Relaxed surfaces of Ru2Ir3B3 (Amm2)

Miller indices refer to the conventional cell with roughly a = 5.7 Å, b = 2.8 Å, c = 23.8 Å. A slab's termination, or an adsorbate's site, needn't be the most stable one. Unless it was free, the lattice is the bulk crystal's, which may come from another functional.

A (001) slab (6 B, 6 Ir and 4 Ru atoms), relaxed in r2SCAN with the first 6 atoms held:
16
Lattice="2.7592 0 0 0 5.7182 0 0 0 25.4968" pbc="T T F"
B 0 0 11.79
B 0 2.859 11.803
Ru 1.38 1.428 12.713
Ru 1.38 4.29 12.713
B 1.38 0 14.372
B 1.38 2.859 14.376
B 0 0 7.774
Ir 1.38 1.529 8.054
Ir 1.38 4.189 8.054
Ir 0 1.444 10.288
Ir 0 4.274 10.288
Ru 0 1.427 15.221
Ru 0 4.292 15.221
Ir 1.38 1.319 17.467
Ir 1.38 4.399 17.467
B 0 2.859 17.674

A (015) slab (30 B, 30 Ir and 20 Ru atoms), relaxed in r2SCAN with the first 22 atoms held:
80
Lattice="5.7182 0 0 0 13.7545 0 0 0 25.5878" pbc="T T F"
B 0 13.59 11.113
B 2.859 13.601 11.12
B 0 2.761 11.215
B 2.859 2.764 11.216
B 0 8.243 11.203
B 2.859 6.839 11.984
Ir 1.441 10.896 12.741
Ir 4.278 10.896 12.741
Ru 1.427 2.794 12.828
Ru 4.291 2.794 12.828
Ir 1.409 5.449 12.773
Ir 4.309 5.449 12.773
Ir 1.446 8.265 12.811
Ir 4.272 8.265 12.811
Ru 1.428 13.696 12.77
Ru 4.29 13.696 12.77
B 0 12.206 13.5
B 2.859 12.217 13.507
B 0 1.377 13.602
B 2.859 1.38 13.604
B 0 6.86 13.591
B 2.859 5.456 14.371
B 2.859 9.641 7.527
Ru 1.426 2.723 8.018
Ru 4.292 2.723 8.018
Ir 1.431 8.192 8.051
Ir 4.287 8.192 8.051
Ir 1.43 11.019 8.087
Ir 4.288 11.019 8.087
Ir 1.426 13.585 8.086
Ir 4.293 13.585 8.086
Ru 1.448 5.602 8.186
Ru 4.27 5.602 8.186
B 2.859 1.24 8.57
B 0 1.254 8.58
B 0 4.166 8.625
B 2.859 4.126 8.693
B 0 9.617 8.664
B 2.859 8.245 9.627
Ru 1.43 1.339 10.345
Ru 4.288 1.339 10.345
Ir 1.44 12.277 10.344
Ir 4.278 12.277 10.344
Ru 1.422 4.145 10.399
Ru 4.296 4.145 10.399
Ir 1.406 6.81 10.39
Ir 4.312 6.81 10.39
Ir 1.428 9.639 10.451
Ir 4.29 9.639 10.451
Ir 1.431 4.068 15.141
Ir 4.287 4.068 15.141
Ir 1.44 9.512 15.126
Ir 4.278 9.512 15.126
Ru 1.428 1.426 15.205
Ru 4.29 1.426 15.205
Ir 1.451 6.878 15.173
Ir 4.267 6.878 15.173
Ru 1.43 12.303 15.18
Ru 4.289 12.303 15.18
B 0 0.055 15.928
B 0 10.785 15.938
B 2.859 0.038 16.008
B 0 5.452 15.955
B 2.859 10.779 15.958
B 2.859 4.053 16.908
B 0 12.418 17.147
Ir 1.438 2.651 17.5
Ir 4.281 2.651 17.5
Ir 1.422 5.473 17.535
Ir 4.296 5.473 17.535
Ir 1.431 8.05 17.522
Ir 4.287 8.05 17.522
Ru 1.457 0.055 17.561
Ru 4.261 0.055 17.561
Ru 1.455 10.894 17.629
Ru 4.263 10.894 17.629
B 0 4.013 18.036
B 2.859 9.331 18.006
B 0 9.361 18.003
B 2.859 12.433 18.17

A (013) slab (24 B, 24 Ir and 16 Ru atoms), relaxed in r2SCAN with the first 27 atoms held:
64
Lattice="5.7182 0 0 0 12.599 0 0 0 24.3615" pbc="T T F"
B 2.859 3.841 10.344
Ir 1.441 7.968 10.319
Ir 4.278 7.968 10.319
B 0 12.29 10.361
B 2.859 12.293 10.362
B 0 9.398 10.816
B 2.859 9.41 10.82
Ir 1.446 5.397 10.885
Ir 4.272 5.397 10.885
Ir 1.409 2.625 11.382
Ir 4.309 2.625 11.382
Ru 1.427 0.029 11.939
Ru 4.291 0.029 11.939
B 0 4.165 11.917
Ru 1.428 9.816 12.422
Ru 4.29 9.816 12.422
Ir 1.441 7.062 12.925
Ir 4.278 7.062 12.925
B 2.859 2.935 12.95
B 0 11.384 12.967
B 2.859 11.387 12.968
B 0 8.491 13.422
B 2.859 8.503 13.426
Ir 1.446 4.491 13.491
Ir 4.272 4.491 13.491
Ir 1.409 1.719 13.988
Ir 4.309 1.719 13.988
B 2.859 10.042 7.114
Ru 1.431 11.558 7.134
Ru 4.287 11.558 7.134
Ir 1.409 8.805 7.811
Ir 4.309 8.805 7.811
B 2.859 0.118 8.026
B 2.859 4.827 8.068
B 0 10.293 8.092
Ir 1.432 6.299 8.344
Ir 4.286 6.299 8.344
B 0 12.154 8.555
Ir 1.429 3.494 8.814
Ir 4.289 3.494 8.814
B 0 4.994 9.116
Ru 1.431 0.924 9.305
Ru 4.287 0.924 9.305
Ru 1.433 10.722 9.78
Ru 4.285 10.722 9.78
B 0 3.254 14.52
Ru 1.421 11.703 14.537
Ru 4.297 11.703 14.537
Ru 1.429 8.9 15.081
Ru 4.289 8.9 15.081
Ir 1.444 6.104 15.541
Ir 4.275 6.104 15.541
B 2.859 2.085 15.684
B 0 7.469 15.726
B 0 10.456 15.69
B 2.859 10.477 15.654
B 2.859 7.494 15.754
Ir 1.428 3.573 16.069
Ir 4.29 3.573 16.069
Ir 1.425 0.795 16.53
Ir 4.293 0.795 16.53
B 0 2.266 16.843
Ru 1.445 11.003 17.08
Ru 4.273 11.003 17.08

A (001) slab with N added as an adsorbate (18 B, 18 Ir, 1 N and 12 Ru atoms), relaxed in r2SCAN with the first 27 atoms held:
49
Lattice="2.7592 5.7182 0 -5.5183 5.7182 0 0 0 25.4968" pbc="T T F"
B 0 0 6.524
B -2.759 5.718 6.524
B 0 5.718 6.524
Ir -1.38 1.529 6.804
Ir -1.38 4.189 6.804
Ir 1.38 4.189 6.804
Ir -4.139 7.247 6.804
Ir -1.38 7.247 6.804
Ir -1.38 9.907 6.804
Ir 0 1.444 9.038
Ir -2.759 4.274 9.038
Ir 0 4.274 9.038
Ir -2.759 7.162 9.038
Ir 0 7.162 9.038
Ir -2.759 9.992 9.038
B 0 0 10.54
B -2.759 5.718 10.54
B 0 5.718 10.54
B -2.759 2.859 10.553
B 0 2.859 10.553
B -2.759 8.577 10.553
Ru -4.139 4.29 11.463
Ru -1.38 4.29 11.463
Ru 1.38 4.29 11.463
Ru -4.139 7.146 11.463
Ru -1.38 7.146 11.463
Ru 1.38 7.146 11.463
B -1.381 2.845 13.102
B -4.148 5.722 13.107
B -1.366 5.72 13.113
B 1.378 5.717 13.114
B -4.135 8.566 13.109
B -1.384 8.566 13.114
Ru -2.753 4.269 13.948
Ru 0.002 1.393 13.967
Ru -0.003 4.241 13.959
Ru -2.768 7.11 13.961
Ru 0.007 7.117 13.961
Ru -2.762 9.992 13.954
Ir 1.409 5.708 15.939
Ir -1.399 5.755 15.931
Ir -4.155 5.724 15.959
Ir -1.373 8.744 15.998
Ir -1.369 3.144 16.107
Ir 1.368 3.092 16.096
B 0.057 7.245 16.335
B -2.798 7.248 16.377
B -0.012 1.173 16.977
N -0.017 2.516 17.417

A (001) slab with N added as an adsorbate (18 B, 18 Ir, 1 N and 12 Ru atoms), relaxed in r2SCAN with the first 27 atoms held:
49
Lattice="2.7592 5.7182 0 -5.5183 5.7182 0 0 0 25.4968" pbc="T T F"
B 0 0 6.524
B -2.759 5.718 6.524
B 0 5.718 6.524
Ir -1.38 1.529 6.804
Ir -1.38 4.189 6.804
Ir 1.38 4.189 6.804
Ir -4.139 7.247 6.804
Ir -1.38 7.247 6.804
Ir -1.38 9.907 6.804
Ir 0 1.444 9.038
Ir -2.759 4.274 9.038
Ir 0 4.274 9.038
Ir -2.759 7.162 9.038
Ir 0 7.162 9.038
Ir -2.759 9.992 9.038
B 0 0 10.54
B -2.759 5.718 10.54
B 0 5.718 10.54
B -2.759 2.859 10.553
B 0 2.859 10.553
B -2.759 8.577 10.553
Ru -4.139 4.29 11.463
Ru -1.38 4.29 11.463
Ru 1.38 4.29 11.463
Ru -4.139 7.146 11.463
Ru -1.38 7.146 11.463
Ru 1.38 7.146 11.463
B -1.379 2.859 13.126
B -4.139 5.718 13.117
B -1.37 5.724 13.102
B 1.37 5.712 13.102
B -4.131 8.573 13.109
B -1.387 8.581 13.109
Ru -0.014 1.398 13.974
Ru -2.745 4.32 13.974
Ru -0.014 4.287 13.971
Ru 0.015 7.149 13.971
Ru -2.759 7.163 13.953
Ru -2.759 9.991 13.953
B -2.759 8.578 15.884
Ir -1.378 4.689 16.12
Ir 1.379 6.748 16.12
Ir -4.074 4.395 16.222
Ir -4.203 7.042 16.223
Ir 1.332 4.284 16.259
Ir -1.331 7.153 16.26
B -0.028 2.823 16.888
B -2.73 2.896 16.888
N -1.379 2.861 17.332

A (001) slab with O added as an adsorbate (18 B, 18 Ir, 1 O and 12 Ru atoms), relaxed in r2SCAN with the first 27 atoms held:
49
Lattice="2.7592 5.7182 0 -5.5183 5.7182 0 0 0 25.4968" pbc="T T F"
B 0 0 6.524
B -2.759 5.718 6.524
B 0 5.718 6.524
Ir -1.38 1.529 6.804
Ir -1.38 4.189 6.804
Ir 1.38 4.189 6.804
Ir -4.139 7.247 6.804
Ir -1.38 7.247 6.804
Ir -1.38 9.907 6.804
Ir 0 1.444 9.038
Ir -2.759 4.274 9.038
Ir 0 4.274 9.038
Ir -2.759 7.162 9.038
Ir 0 7.162 9.038
Ir -2.759 9.992 9.038
B 0 0 10.54
B -2.759 5.718 10.54
B 0 5.718 10.54
B -2.759 2.859 10.553
B 0 2.859 10.553
B -2.759 8.577 10.553
Ru -4.139 4.29 11.463
Ru -1.38 4.29 11.463
Ru 1.38 4.29 11.463
Ru -4.139 7.146 11.463
Ru -1.38 7.146 11.463
Ru 1.38 7.146 11.463
B -1.379 2.842 13.089
B -4.152 5.72 13.123
B -1.361 5.712 13.12
B 1.371 5.715 13.124
B -4.133 8.559 13.092
B -1.385 8.572 13.099
Ru 0 1.403 13.968
Ru -2.74 4.234 13.985
Ru -0.001 4.215 13.956
Ru -2.762 7.102 13.95
Ru 0.001 7.125 13.961
Ru -2.775 9.949 13.985
Ir -1.391 5.825 15.929
Ir 1.413 5.796 15.938
Ir -1.371 3.21 16.045
Ir -4.161 5.785 15.959
Ir -1.376 8.807 16.035
Ir 1.36 3.19 16.052
B -2.819 7.316 16.338
B 0.06 7.308 16.331
B 0 1.271 16.968
O -0.011 2.451 17.605

A (001) slab with O added as an adsorbate (18 B, 18 Ir, 1 O and 12 Ru atoms), relaxed in r2SCAN with the first 27 atoms held:
49
Lattice="2.7592 5.7182 0 -5.5183 5.7182 0 0 0 25.4968" pbc="T T F"
B -2.759 2.859 6.573
B 0 2.859 6.573
B -2.759 8.577 6.573
Ir -4.139 4.399 6.78
Ir -1.38 4.399 6.78
Ir 1.38 4.399 6.78
Ir -4.139 7.037 6.78
Ir -1.38 7.037 6.78
Ir 1.38 7.037 6.78
Ru 0 1.427 9.025
Ru -2.759 4.292 9.025
Ru 0 4.292 9.025
Ru -2.759 7.145 9.025
Ru 0 7.145 9.025
Ru -2.759 10.01 9.025
B -1.38 2.859 9.871
B 1.38 2.859 9.871
B -4.139 5.718 9.874
B -1.38 5.718 9.874
B 1.38 5.718 9.874
B -1.38 8.577 9.871
Ru -4.139 4.29 11.534
Ru -1.38 4.29 11.534
Ru 1.38 4.29 11.534
Ru -4.139 7.146 11.534
Ru -1.38 7.146 11.534
Ru 1.38 7.146 11.534
B -0.003 0.02 12.39
B -2.754 5.719 12.405
B -0.003 5.722 12.403
B -2.758 2.874 12.454
B 0.002 2.874 12.455
B -2.764 8.597 12.469
Ir -0.007 1.485 13.963
Ir -2.783 4.373 14.015
Ir 0.009 4.387 14.011
Ir -2.761 7.167 13.967
Ir 0.014 7.177 13.96
Ir -2.745 10.123 13.97
Ir -1.34 2.718 15.926
Ir -4.181 8.413 15.904
Ir -1.373 8.366 15.929
Ir -4.178 5.231 16.09
Ir 1.405 5.308 16.059
Ir -1.382 5.396 16.062
B -2.848 6.885 16.287
B 0.07 6.908 16.328
B 0.001 1.554 17.005
O 0.007 0.376 17.638

A (001) slab (18 B, 18 Ir and 12 Ru atoms), relaxed in r2SCAN with the first 27 atoms held:
48
Lattice="2.7592 5.7182 0 -5.5183 5.7182 0 0 0 25.4968" pbc="T T F"
B 0 0 6.524
B -2.759 5.718 6.524
B 0 5.718 6.524
Ir -1.38 1.529 6.804
Ir -1.38 4.189 6.804
Ir 1.38 4.189 6.804
Ir -4.139 7.247 6.804
Ir -1.38 7.247 6.804
Ir -1.38 9.907 6.804
Ir 0 1.444 9.038
Ir -2.759 4.274 9.038
Ir 0 4.274 9.038
Ir -2.759 7.162 9.038
Ir 0 7.162 9.038
Ir -2.759 9.992 9.038
B 0 0 10.54
B -2.759 5.718 10.54
B 0 5.718 10.54
B -2.759 2.859 10.553
B 0 2.859 10.553
B -2.759 8.577 10.553
Ru -4.139 4.29 11.463
Ru -1.38 4.29 11.463
Ru 1.38 4.29 11.463
Ru -4.139 7.146 11.463
Ru -1.38 7.146 11.463
Ru 1.38 7.146 11.463
B -1.378 2.854 13.108
B -4.137 5.72 13.106
B -1.377 5.721 13.104
B 1.379 5.72 13.106
B -4.134 8.573 13.108
B -1.378 8.572 13.106
Ru 0 1.421 13.958
Ru -2.758 4.285 13.959
Ru 0.002 4.286 13.959
Ru -2.758 7.138 13.957
Ru 0 7.141 13.957
Ru -2.757 10.003 13.959
Ir 1.388 2.95 15.991
Ir -1.373 2.951 15.99
Ir -4.131 5.649 15.98
Ir -1.372 5.651 15.983
Ir 1.385 5.65 15.982
Ir -1.372 8.667 15.994
B 0.008 1.439 16.391
B -2.752 7.156 16.4
B 0.008 7.159 16.4

A (001) slab (18 B, 18 Ir and 12 Ru atoms), relaxed in r2SCAN with the first 27 atoms held:
48
Lattice="2.7592 5.7182 0 -5.5183 5.7182 0 0 0 25.4968" pbc="T T F"
B -2.759 2.859 6.573
B 0 2.859 6.573
B -2.759 8.577 6.573
Ir -4.139 4.399 6.78
Ir -1.38 4.399 6.78
Ir 1.38 4.399 6.78
Ir -4.139 7.037 6.78
Ir -1.38 7.037 6.78
Ir 1.38 7.037 6.78
Ru 0 1.427 9.025
Ru -2.759 4.292 9.025
Ru 0 4.292 9.025
Ru -2.759 7.145 9.025
Ru 0 7.145 9.025
Ru -2.759 10.01 9.025
B -1.38 2.859 9.871
B 1.38 2.859 9.871
B -4.139 5.718 9.874
B -1.38 5.718 9.874
B 1.38 5.718 9.874
B -1.38 8.577 9.871
Ru -4.139 4.29 11.534
Ru -1.38 4.29 11.534
Ru 1.38 4.29 11.534
Ru -4.139 7.146 11.534
Ru -1.38 7.146 11.534
Ru 1.38 7.146 11.534
B 0 0.007 12.41
B -2.759 5.725 12.409
B 0 5.725 12.41
B -2.76 2.879 12.453
B 0 2.878 12.453
B -2.759 8.596 12.451
Ir -0.001 1.473 13.951
Ir -2.757 4.369 13.986
Ir 0 4.37 13.986
Ir -2.759 7.19 13.951
Ir 0.001 7.19 13.951
Ir -2.758 10.085 13.985
Ir -1.38 2.623 15.941
Ir -4.138 8.347 15.934
Ir -1.38 8.345 15.933
Ir -4.139 5.285 16.109
Ir -1.378 5.278 16.111
Ir 1.382 5.286 16.107
B 0.003 1.133 16.372
B -2.757 6.848 16.366
B -0.001 6.847 16.368
